Relaxed point defects in GaSc3O6 (Ia-3)

Each is one defect in a periodic cell, named by the atoms that it adds and removes. Nearby atoms may have rearranged, and its site needn't be the most stable one. Unless it was free, the lattice is the bulk crystal's, which may come from another functional.

O in place of one Ga atom (Ga7O49Sc24, charge +2, atomic moments summing to 2.6 μB), loosely relaxed in r2SCAN:
80
Lattice="0 0 -9.6993 0 9.6993 0 9.6993 0 0" pbc="T T T"
Sc 4.911 2.488 -9.385
Sc 9.686 7.313 -9.344
O 3.593 1.053 -8.869
O 0.829 3.583 -8.696
O 6.461 3.69 -8.584
O 1.528 6.107 -8.606
O 8.146 8.559 -8.612
O 8.588 1.559 -8.496
O 3.782 4.071 -8.455
O 5.964 6.426 -8.529
O 3.728 8.1 -8.532
O 6.036 1.085 -8.153
O 8.496 5.994 -8.144
O 1.158 8.677 -8.111
Ga 7.282 2.448 -7.265
Sc 0.255 4.898 -7.335
Sc 5.278 4.876 -7.285
Ga 2.415 7.239 -7.282
Ga 7.262 7.283 -7.273
Sc 4.517 9.648 -7.266
Sc 9.269 9.658 -7.328
O 1.993 2.43 -6.758
O 1.292 1.292 -6.419
O 3.666 5.843 -6.423
O 6.034 8.576 -6.408
O 8.548 3.747 -6.326
O 5.953 3.292 -6.025
O 1.52 3.473 -5.985
O 1.075 6.269 -5.988
O 8.621 8.144 -6.026
O 3.253 8.427 -5.953
O 8.184 1.125 -5.913
O 6.403 6.024 -5.931
O 4.02 1.221 -5.827
Sc 4.856 7.252 -5.222
Sc 9.504 2.366 -5.057
Sc 7.239 4.512 -4.817
Sc 2.466 5.233 -4.803
Sc 7.256 9.303 -4.823
Sc 2.551 0.298 -4.742
Sc 4.888 2.392 -4.467
Sc 9.695 7.251 -4.491
O 3.272 3.647 -3.796
O 6.432 1.157 -3.719
O 1.091 1.484 -3.721
O 8.137 6.026 -3.745
O 3.76 6.368 -3.718
O 5.91 8.142 -3.681
O 1.555 8.499 -3.748
O 8.564 3.314 -3.634
O 6.008 3.766 -3.289
O 1.168 5.929 -3.299
O 8.523 8.59 -3.297
O 3.672 1.109 -3.192
Ga 2.403 2.405 -2.411
Ga 7.244 2.439 -2.393
Sc 4.48 4.853 -2.434
Sc 9.317 4.873 -2.411
Ga 2.403 7.264 -2.424
Ga 7.261 7.274 -2.417
Sc 0.348 9.672 -2.413
Sc 5.214 9.684 -2.391
O 1.15 3.707 -1.657
O 8.522 1.078 -1.551
O 6.003 5.937 -1.551
O 3.673 8.564 -1.577
O 5.953 1.572 -1.169
O 3.751 3.323 -1.171
O 3.253 6.027 -1.152
O 8.605 6.411 -1.159
O 1.074 8.148 -1.171
O 1.55 1.167 -1.052
O 8.115 3.689 -1.105
O 6.389 8.523 -1.079
Sc 9.667 2.442 -0.383
Sc 4.828 7.245 -0.365
Sc 2.301 4.555 -0.059
Sc 7.269 0.366 -0.029
Sc 7.276 5.235 -0.018
Sc 2.433 9.288 -0.026
